Relaxed surfaces of ReRuOs (Ama2)

Miller indices refer to the conventional cell with roughly a = 4.3 Å, b = 4.7 Å, c = 8.2 Å. A slab's termination, or an adsorbate's site, needn't be the most stable one. Unless it was free, the lattice is the bulk crystal's, which may come from another functional.

A (100) slab (8 Os, 8 Re and 8 Ru atoms), relaxed in r2SCAN:
24
Lattice="4.7483 0 0 2.374 4.1123 0 0 0 29.6155" pbc="T T F"
Os 5.529 1.375 7.341
Ru 5.531 4.11 7.311
Re 3.164 2.743 7.359
Re 3.956 1.374 9.408
Ru 1.582 2.738 9.376
Os 3.949 4.111 9.388
Os 0.804 1.367 11.577
Re 3.163 2.746 11.585
Ru 5.536 4.094 11.57
Os 1.588 0.004 13.731
Re 3.963 1.359 13.741
Ru 6.319 2.741 13.729
Os 0.797 1.373 15.885
Re 3.158 2.753 15.874
Ru 5.533 4.102 15.887
Os 1.586 0.013 18.038
Re 3.959 1.366 18.031
Ru 6.313 2.747 18.046
Ru 3.163 0.001 20.239
Os 5.535 1.364 20.228
Re 3.168 2.74 20.208
Re 3.958 1.369 22.256
Ru 6.325 2.735 22.304
Os 3.955 4.101 22.275

A (010) slab (10 Os, 10 Re and 10 Ru atoms), relaxed in r2SCAN:
30
Lattice="4.313 0 0 0 8.2243 0 0 0 24.8201" pbc="T T F"
Ru 3.235 5.478 7.332
Re 3.235 0.003 7.418
Os 3.235 2.764 7.374
Ru 1.078 1.366 8.062
Re 1.078 4.092 8.083
Os 1.078 6.88 8.069
Ru 3.235 1.366 9.625
Re 3.235 4.108 9.644
Os 3.235 6.871 9.627
Os 1.078 2.746 10.419
Ru 1.078 5.489 10.421
Re 1.078 8.215 10.415
Os 3.235 2.74 12.02
Ru 3.235 5.492 12.009
Re 3.235 8.223 12.033
Ru 1.078 1.379 12.811
Re 1.078 4.111 12.787
Os 1.078 6.852 12.801
Ru 3.235 1.376 14.399
Re 3.235 4.103 14.405
Os 3.235 6.858 14.401
Os 1.078 2.759 15.193
Ru 1.078 5.478 15.196
Re 1.078 8.22 15.176
Re 3.235 8.204 16.737
Os 3.235 2.768 16.751
Ru 3.235 5.478 16.758
Re 1.078 4.115 17.402
Os 1.078 6.877 17.446
Ru 1.078 1.366 17.488

A (013) slab (10 Os, 10 Re and 10 Ru atoms), relaxed in r2SCAN with the first 12 atoms held:
30
Lattice="4.313 0 0 0 8.2245 0 0 0 24.8193" pbc="T T F"
Re 3.235 2.749 10.437
Ru 3.235 5.485 10.42
Os 3.235 8.218 10.436
Ru 1.078 0.012 12.008
Os 1.078 2.743 12.024
Re 1.078 5.477 12.012
Ru 3.235 1.372 12.794
Os 3.235 4.106 12.811
Re 3.235 6.861 12.811
Re 1.078 1.365 14.386
Ru 1.078 4.124 14.382
Os 1.078 6.855 14.398
Ru 1.078 0.026 7.338
Os 1.078 2.726 7.391
Re 1.078 5.468 7.404
Ru 3.235 1.403 8.051
Os 3.235 4.106 8.065
Re 3.235 6.86 8.109
Re 1.078 1.373 9.626
Ru 1.078 4.137 9.633
Os 1.078 6.842 9.646
Re 3.235 2.744 15.193
Ru 3.235 5.499 15.165
Os 3.235 8.205 15.2
Re 1.078 5.479 16.708
Os 1.078 2.724 16.759
Ru 1.078 8.215 16.77
Os 3.235 4.088 17.441
Re 3.235 6.868 17.418
Ru 3.235 1.394 17.465

A (113) slab (10 Os, 10 Re and 10 Ru atoms), relaxed in r2SCAN with the first 6 atoms held:
30
Lattice="6.4147 0 0 -1.1424 6.3123 0 0 0 23.2046" pbc="T T F"
Re 1.922 0.171 11.435
Os 3.688 2.286 11.434
Ru 5.434 4.389 11.42
Ru 5.708 0.575 11.772
Re 1.064 2.691 11.775
Os 2.821 4.786 11.785
Ru 3.666 5.83 7.323
Re 0.239 1.687 7.392
Os 1.879 3.735 7.382
Ru 3.992 2.022 7.627
Re -0.703 4.191 7.71
Os 1.076 6.214 7.662
Ru 1.922 1.962 9.348
Re 3.673 4.056 9.348
Os -0.96 6.19 9.344
Re 3.97 0.265 9.65
Os 5.726 2.36 9.658
Ru 1.057 4.458 9.669
Ru 3.66 0.504 13.529
Re 5.43 2.598 13.553
Os 0.78 4.719 13.557
Os 1.063 0.908 13.868
Ru 2.787 2.99 13.855
Re 4.572 5.109 13.852
Os 5.401 0.823 15.526
Re 2.574 4.993 15.517
Ru 0.741 2.956 15.582
Re 2.813 1.198 15.791
Os 4.552 3.295 15.844
Ru -0.041 5.483 15.88
